Relaxed structures from a DFT study of an N vacancy near the interface of Si3N4 on the polar faces of GaN

They can include metastable forms and reference structures, such as a clean host or a free molecule. Learned potentials proposed many of the starting structures, and made any amorphous part.

A reaction's end (Ga75H22N145Si50, charge +2), relaxed in r2SCAN:
292
Lattice="11.4786 0 0 -0.4415 11.4701 0 -0.2932 -0.2245 23.9293" pbc="T T T"
H 7.186 10.288 0.016
N 10.181 1.191 0.341
N 0.026 6.621 0.547
N 9.185 4.405 0.636
Ga 8.744 2.489 0.676
N 1.681 0.428 0.85
N 3.847 2.712 0.843
N 0.75 3.557 0.824
N 6.127 4.978 0.76
N 2.159 8.855 0.821
N 10.528 9.631 0.781
N 4.31 11.098 0.785
N 3.049 5.772 0.863
N 8.297 7.334 0.926
N 5.255 8.077 0.885
N 7.048 1.99 1.035
N 7.405 10.397 0.999
Ga 0.396 1.676 1.324
Ga 10.127 7.832 1.338
Ga 9.217 10.963 1.282
Ga 3.37 0.9 1.449
Ga 5.671 3.207 1.431
Ga 10.95 4.872 1.4
Ga 7.84 5.538 1.448
Ga 4.741 6.264 1.408
Ga 1.777 7.027 1.36
Ga 0.832 10.174 1.377
Ga 6.523 0.241 1.464
Ga 2.574 4.083 1.455
Ga 6.99 8.599 1.546
Ga 3.906 9.335 1.48
N 0.308 1.751 3.316
N 10.934 4.815 3.328
N 1.671 7.08 3.344
N 10.082 7.843 3.305
N 9.179 10.972 3.279
N 6.5 0.17 3.414
N 3.452 0.946 3.405
N 5.613 3.269 3.388
N 2.538 4.002 3.398
N 7.861 5.505 3.374
N 4.803 6.308 3.379
N 3.885 9.348 3.401
N 0.789 10.12 3.353
N 6.987 8.602 3.453
H 8.913 2.579 3.643
Ga 1.665 0.438 3.988
Ga 0.782 3.511 4.009
Ga 6.077 5.038 4.049
Ga 3.007 5.806 3.989
Ga -0.065 6.607 4.021
Ga 8.334 7.333 4.022
Ga 2.096 8.85 4.024
Ga 10.515 9.633 3.978
Ga 7.435 10.406 4.028
Ga 10.164 1.149 4.081
Ga 6.733 1.918 4.084
Ga 3.831 2.735 4.051
Ga 9.224 4.356 4.067
Ga 5.209 8.075 4.062
Ga 4.283 11.119 4.074
N 3.004 5.799 5.945
N 10.504 9.645 5.928
N 1.663 0.456 5.954
N 10.073 1.216 5.982
N 6.978 1.978 5.962
N 3.88 2.738 5.987
N 0.789 3.504 5.954
N 9.198 4.269 5.964
N 6.098 5.028 5.974
N -0.086 6.574 5.957
N 8.325 7.333 5.953
N 5.208 8.091 5.988
N 2.108 8.871 5.965
N 7.436 10.406 5.964
N 4.32 11.153 6.004
Ga 6.533 0.173 6.642
Ga 3.423 0.958 6.643
Ga 8.744 2.488 6.62
Ga 5.634 3.258 6.638
Ga 2.557 4.025 6.622
Ga 10.979 4.788 6.624
Ga 7.856 5.558 6.599
Ga 4.76 6.301 6.618
Ga 1.696 7.082 6.604
Ga 10.086 7.871 6.613
Ga 6.983 8.611 6.594
Ga 3.871 9.359 6.628
Ga 0.79 10.145 6.632
Ga 9.193 10.887 6.645
Ga 0.379 1.733 6.659
N 8.743 2.491 8.548
N 7.866 5.561 8.516
N 1.704 7.083 8.535
N 6.985 8.622 8.525
N 6.532 0.187 8.577
N 3.43 0.961 8.584
N 0.375 1.725 8.608
N 5.651 3.233 8.562
N 2.563 4.014 8.566
N 10.981 4.785 8.555
N 4.776 6.284 8.552
N 10.097 7.901 8.551
N 3.879 9.351 8.555
N 0.802 10.144 8.592
N 9.201 10.904 8.582
Ga 8.325 7.352 9.141
Ga 10.074 1.221 9.219
Ga 6.977 1.973 9.215
Ga 3.879 2.744 9.242
Ga 9.193 4.298 9.151
Ga 6.114 5.017 9.184
Ga 3 5.797 9.215
Ga -0.064 6.6 9.155
Ga 5.221 8.078 9.158
Ga 2.121 8.853 9.235
Ga 7.431 10.388 9.214
Ga 4.298 11.133 9.2
Ga 1.693 0.434 9.305
Ga 0.823 3.511 9.27
Ga 10.537 9.674 9.305
N 8.34 7.373 11.045
N 10.055 1.239 11.146
N 9.191 4.337 11.062
N 6.134 4.98 11.121
N -0.064 6.631 11.065
N 5.241 8.044 11.084
N 4.268 11.089 11.125
N 6.986 1.957 11.166
N 3.888 2.75 11.184
N 2.999 5.797 11.151
N 2.141 8.826 11.181
N 7.423 10.391 11.167
N 1.707 0.422 11.272
N 0.822 3.523 11.252
N 10.548 9.739 11.322
Ga 6.468 0.151 11.729
Ga 8.767 2.562 11.713
Ga 10.955 4.865 11.669
Ga 7.864 5.62 11.733
Ga 4.79 6.25 11.718
Ga 10.088 7.893 11.744
Ga 6.994 8.583 11.716
Ga 5.659 3.212 11.793
Ga 1.672 7.046 11.826
Ga 3.926 9.277 11.766
Ga 3.477 0.957 11.886
Ga 0.343 1.706 11.869
Ga 2.6 4.049 11.941
Ga 9.121 10.996 11.889
Ga 0.926 10.096 12.02
H 0.198 1.513 13.404
H 3.728 1.106 13.456
N 6.108 -0.003 13.558
N 8.946 2.949 13.557
N 10.796 5.195 13.595
N 8.084 5.773 13.642
N 5.019 6.1 13.606
N 10.004 7.816 13.636
N 6.991 8.281 13.601
N 1.409 7.117 13.745
N 4.068 8.675 13.748
N 2.962 4.272 13.806
N 9.036 -0.015 13.932
N 5.589 3.128 13.873
N 1.583 9.805 13.949
H -0.01 4.532 14.011
H 6.563 3.38 14.086
Si 9.152 4.569 14.093
H 4.269 9.613 14.131
Si 8.408 7.416 14.155
Si 5.504 7.605 14.201
Si -0.211 6.832 14.27
Si 4.568 4.646 14.362
H 0.459 2.664 14.453
Si 2.393 8.326 14.484
H 9.336 10.959 14.482
Si 5.623 1.329 14.592
Si 6.971 11.164 14.62
Si 8.847 1.709 14.715
N 0.564 3.397 15.159
Si 0.919 10.598 15.238
N 7.273 1.363 15.29
Si 2.188 3.901 15.274
N 1.546 0.806 15.491
N 10.691 10.644 15.655
N 9.209 4.322 15.76
N 4.673 0.459 15.91
N 10.111 1.833 15.906
N 3.387 2.739 15.856
N 5.705 7.64 15.911
N 8.48 7.853 15.86
N 6.602 10.164 15.93
N -0.374 6.782 16.019
N 4.729 4.834 16.091
Si 10.624 3.457 16.176
N 2.817 8.034 16.174
Si -0.079 0.806 16.254
Si 3.039 1.175 16.276
H 9.05 5.114 16.368
N 1.969 5.249 16.406
Si 7.05 8.579 16.442
Si 9.819 7.581 16.895
Si 4.388 7.924 16.904
N 1.308 10.031 16.884
Si 5.283 10.857 16.915
Si 4.561 3.343 16.983
H 6.447 2.062 17.069
Si 3.466 5.392 17.202
Si 0.516 5.749 17.154
Si -0.346 10.195 17.274
N 4.262 9.573 17.534
N 11.085 4.209 17.617
Si 2.525 9.167 17.595
N 5.722 2.366 17.727
N 2.611 1.348 17.926
H 6.813 6.055 17.861
N 10.328 8.914 17.928
N -0.118 0.317 17.976
N 9.409 6.438 18.095
N 4.08 6.695 18.108
N 6.869 0.114 18.169
N 3.525 4.004 18.207
N 7.1 8.759 18.156
H 2.056 0.61 18.332
H 8.78 2.139 18.569
N 0.62 6.741 18.597
Si 7.94 6.002 18.804
Si 2.694 2.731 18.925
Si 7.391 10.355 18.869
Si 10.071 3.889 19.044
Si 5.932 1.266 19.139
N 9.643 2.204 19.107
N 8.364 4.431 19.341
N 2.125 8.85 19.336
Si 10.38 0.684 19.363
Si 10.579 6.513 19.373
N 9.001 10.673 19.474
Si 10.134 9.302 19.624
Si 6.514 8.127 19.717
Si 4.288 6.276 19.823
Si 1.623 7.271 19.938
N 5.002 -0.07 19.96
N 1.323 3.036 19.958
N 3.825 2.297 20.125
N 10.934 4.975 20.083
N 5.446 4.893 20.182
N 2.58 5.861 20.282
N 7.514 6.872 20.266
N 9.92 7.783 20.315
N 4.91 7.921 20.28
N 6.657 9.758 20.317
N 6.423 2.454 20.388
Si 7.117 4.036 20.419
N 2.167 0.317 20.508
Si 1.141 4.66 20.599
N -0.01 9.892 20.592
Si 1.733 10.062 20.577
Si 3.798 0.736 20.794
Si 4.908 3.358 20.759
Si 4.794 9.729 20.8
Si 1.163 1.606 21.025
N 11.021 0.952 21.076
H -0.37 10.702 21.105
Si 8.71 7.414 21.463
H 0.178 8.24 21.525
N 0.721 7.376 21.573
N 3.152 9.874 21.682
H 7.598 0.955 21.753
Si 7.267 10.111 21.91
N 8.363 0.333 22.048
N 7.368 4.296 22.172
N 0.778 4.829 22.319
N 8.237 8.787 22.338
Si 9.833 1.255 22.364
N 4.529 3.632 22.421
N 9.559 6.058 22.357
N 5.545 10.146 22.412
N 4.097 0.94 22.479
N 1.682 2.294 22.535
N 10.105 3.035 22.494
H 5.505 6.138 22.572
Si -0.146 6.247 22.638
Si 8.983 4.445 22.772
Si 5.785 4.734 22.928
Si 3.436 2.402 23.041
Si 0.392 3.351 23.026
Si 4.06 10.822 22.95
H 1.92 8.625 23.727
H 10.155 9.384 23.688
H 7.95 7.253 23.842
H 4.997 7.905 23.794

A reaction's end (Ga75H22N145Si50, charge +2), relaxed in r2SCAN:
292
Lattice="11.4786 0 0 -0.4415 11.4701 0 -0.2932 -0.2245 23.9293" pbc="T T T"
H 7.197 10.277 0.024
N 10.182 1.198 0.344
N 0.049 6.655 0.519
N 9.207 4.41 0.635
Ga 8.752 2.494 0.709
N 3.85 2.716 0.841
N 0.767 3.562 0.807
N 6.14 4.974 0.767
N 2.174 8.879 0.817
N 10.532 9.641 0.785
N 4.317 11.107 0.786
N 1.679 0.443 0.86
N 3.06 5.778 0.86
N 8.309 7.315 0.947
N 5.269 8.082 0.888
N 7.042 1.988 0.996
N 7.412 10.392 1.007
Ga 0.39 1.688 1.325
Ga 10.992 4.908 1.317
Ga 1.802 7.051 1.342
Ga 10.136 7.842 1.336
Ga 9.219 10.972 1.292
Ga 5.674 3.202 1.438
Ga 4.755 6.268 1.399
Ga 0.837 10.186 1.381
Ga 6.533 0.245 1.468
Ga 3.373 0.907 1.452
Ga 2.585 4.088 1.452
Ga 7.854 5.513 1.475
Ga 3.924 9.348 1.484
Ga 7.006 8.591 1.558
N 11.092 4.937 3.241
N 0.276 1.773 3.317
N 1.728 7.131 3.33
N 10.092 7.85 3.305
N 9.177 10.988 3.288
N 6.513 0.179 3.419
N 3.442 0.952 3.409
N 5.606 3.256 3.395
N 2.534 4.011 3.398
N 7.892 5.434 3.404
N 4.805 6.321 3.372
N 3.913 9.372 3.404
N 0.788 10.131 3.357
H 10.116 5.013 3.517
N 7.013 8.574 3.464
Ga 1.651 0.451 3.99
Ga 0.783 3.51 4.015
Ga 6.043 5.04 4.046
Ga 3.013 5.816 3.985
Ga 0.011 6.71 4.025
Ga 8.359 7.279 4.038
Ga 2.128 8.891 4.027
Ga 10.508 9.655 3.982
Ga 7.437 10.396 4.031
Ga 10.106 1.199 4.086
Ga 6.841 1.935 4.066
Ga 3.835 2.734 4.055
Ga 8.696 3.793 4.149
Ga 5.222 8.083 4.065
Ga 4.3 11.148 4.077
N 0.772 3.504 5.948
N 2.998 5.8 5.942
N -0.088 6.574 5.947
N 10.5 9.64 5.931
N 1.651 0.458 5.955
N 10.06 1.206 6.001
N 6.958 1.964 5.996
N 3.863 2.738 5.99
N 9.153 4.22 5.965
N 6.085 5.02 5.973
N 8.324 7.317 5.964
N 5.205 8.087 5.991
N 2.105 8.873 5.967
N 7.428 10.397 5.969
N 4.31 11.151 6.008
Ga 6.521 0.165 6.649
Ga 3.413 0.957 6.645
Ga 5.62 3.245 6.643
Ga 2.543 4.027 6.62
Ga 10.941 4.779 6.584
Ga 7.848 5.545 6.601
Ga 4.754 6.297 6.62
Ga 1.694 7.081 6.608
Ga 10.082 7.867 6.615
Ga 6.981 8.602 6.595
Ga 3.869 9.358 6.631
Ga 0.784 10.146 6.634
Ga 0.364 1.729 6.662
Ga 8.725 2.445 6.689
Ga 9.186 10.876 6.65
N 10.963 4.78 8.528
N 7.856 5.552 8.518
N 1.697 7.079 8.536
N 6.98 8.614 8.527
N 6.524 0.177 8.587
N 3.422 0.957 8.587
N 0.366 1.72 8.611
N 8.733 2.475 8.596
N 5.64 3.227 8.57
N 2.55 4.012 8.564
N 4.768 6.279 8.554
N 10.091 7.894 8.551
N 3.873 9.346 8.558
N 0.796 10.14 8.593
N 9.194 10.895 8.589
Ga -0.073 6.588 9.148
Ga 8.318 7.344 9.141
Ga 10.072 1.206 9.238
Ga 6.958 1.963 9.232
Ga 3.866 2.74 9.245
Ga 9.186 4.294 9.157
Ga 6.104 5.009 9.188
Ga 2.993 5.793 9.216
Ga 5.216 8.073 9.159
Ga 2.115 8.849 9.236
Ga 7.425 10.38 9.22
Ga 4.29 11.127 9.205
Ga 1.686 0.43 9.307
Ga 0.808 3.511 9.261
Ga 10.531 9.666 9.308
N 8.335 7.366 11.045
N 9.187 4.333 11.067
N 6.128 4.974 11.125
N -0.069 6.623 11.06
N 5.236 8.039 11.085
N 4.261 11.084 11.13
N 10.053 1.231 11.161
N 6.977 1.951 11.18
N 3.879 2.746 11.186
N 0.814 3.52 11.247
N 2.994 5.793 11.151
N 2.135 8.822 11.182
N 7.419 10.385 11.173
N 1.701 0.418 11.274
N 10.543 9.732 11.324
Ga 6.462 0.143 11.735
Ga 8.761 2.556 11.717
Ga 10.95 4.86 11.671
Ga 7.858 5.615 11.737
Ga 4.784 6.246 11.72
Ga 10.084 7.886 11.742
Ga 6.99 8.577 11.717
Ga 5.65 3.207 11.798
Ga 1.666 7.041 11.824
Ga 3.921 9.271 11.767
Ga 3.471 0.953 11.89
Ga 0.341 1.704 11.873
Ga 2.593 4.045 11.94
Ga 9.117 10.987 11.898
Ga 0.921 10.091 12.021
H 0.209 1.518 13.409
H 3.724 1.103 13.458
N 6.105 -0.009 13.563
N 8.944 2.946 13.56
N 10.794 5.193 13.596
N 8.081 5.77 13.645
N 5.016 6.097 13.607
N 10.002 7.812 13.635
N 6.989 8.278 13.601
N 1.407 7.115 13.744
N 4.066 8.672 13.748
N 2.959 4.269 13.805
N 9.035 -0.019 13.937
N 5.586 3.124 13.875
N 1.581 9.803 13.949
H -0.012 4.53 14.013
H 6.56 3.377 14.085
Si 9.149 4.567 14.095
H 4.267 9.61 14.13
Si 8.406 7.413 14.156
Si 5.503 7.602 14.202
Si -0.213 6.829 14.269
Si 4.566 4.643 14.362
H 0.458 2.664 14.453
Si 2.392 8.323 14.483
H 9.335 10.955 14.488
Si 5.622 1.326 14.595
Si 6.97 11.161 14.623
Si 8.846 1.706 14.717
N 0.564 3.396 15.161
Si 0.919 10.598 15.238
N 7.272 1.361 15.292
Si 2.188 3.899 15.275
N 1.547 0.805 15.491
N 10.692 10.644 15.655
N 9.208 4.32 15.762
N 4.674 0.457 15.913
N 10.111 1.831 15.908
N 3.388 2.738 15.857
N 5.706 7.638 15.911
N 8.48 7.852 15.86
N 6.602 10.162 15.932
N -0.374 6.782 16.017
N 4.73 4.832 16.09
Si 10.624 3.456 16.177
N 2.817 8.034 16.174
Si -0.077 0.806 16.254
Si 3.04 1.173 16.276
H 9.051 5.113 16.37
N 1.971 5.248 16.405
Si 7.05 8.577 16.443
Si 9.82 7.581 16.894
Si 4.389 7.923 16.903
N 1.31 10.031 16.883
Si 5.285 10.855 16.916
Si 4.563 3.341 16.982
H 6.449 2.061 17.068
Si 3.468 5.391 17.202
Si 0.518 5.749 17.151
Si -0.344 10.195 17.274
N 4.264 9.572 17.533
N 11.087 4.209 17.616
Si 2.527 9.168 17.592
N 5.725 2.365 17.727
N 2.616 1.346 17.927
H 6.815 6.054 17.863
N 10.33 8.914 17.927
N -0.115 0.317 17.977
N 9.411 6.439 18.095
N 4.082 6.694 18.106
N 6.873 0.113 18.169
N 3.528 4.003 18.206
N 7.102 8.758 18.157
H 2.06 0.608 18.334
H 8.78 2.14 18.576
N 0.623 6.743 18.591
Si 7.943 6.002 18.805
Si 2.698 2.73 18.924
Si 7.394 10.353 18.87
Si 10.075 3.89 19.044
Si 5.938 1.265 19.139
N 9.647 2.204 19.108
N 8.369 4.431 19.342
N 2.131 8.851 19.332
Si 10.382 0.684 19.364
Si 10.582 6.516 19.371
N 9.004 10.672 19.474
Si 10.137 9.303 19.623
Si 6.517 8.126 19.718
Si 4.293 6.275 19.821
Si 1.63 7.271 19.928
N 5.007 -0.069 19.96
N 1.323 3.034 19.952
N 3.826 2.299 20.129
N 10.94 4.978 20.08
N 5.451 4.894 20.181
N 2.584 5.859 20.274
N 7.517 6.871 20.267
N 9.922 7.784 20.315
N 4.912 7.921 20.28
N 6.661 9.756 20.318
N 6.425 2.454 20.387
Si 7.121 4.036 20.419
N 2.172 0.315 20.504
Si 1.148 4.661 20.59
N -0.005 9.892 20.59
Si 1.739 10.061 20.575
Si 3.802 0.737 20.794
Si 4.912 3.359 20.759
Si 4.799 9.729 20.801
Si 1.168 1.604 21.02
N 11.026 0.95 21.078
H -0.364 10.703 21.101
Si 8.714 7.414 21.464
H 0.189 8.245 21.51
N 0.731 7.38 21.555
N 3.157 9.875 21.682
H 7.595 0.953 21.787
Si 7.273 10.11 21.912
N 8.369 0.33 22.05
N 7.377 4.294 22.172
N 0.788 4.833 22.31
N 8.242 8.785 22.342
Si 9.836 1.257 22.366
N 4.538 3.633 22.422
N 9.568 6.057 22.352
N 5.551 10.146 22.413
N 4.102 0.941 22.478
N 1.693 2.294 22.524
N 10.117 3.037 22.487
H 5.517 6.134 22.578
Si -0.134 6.256 22.618
Si 8.992 4.443 22.766
Si 5.797 4.729 22.934
Si 3.444 2.404 23.039
Si 0.406 3.35 23.009
Si 4.067 10.825 22.952
H 1.94 8.663 23.723
H 10.157 9.397 23.692
H 5.015 7.919 23.797
H 7.954 7.206 23.861
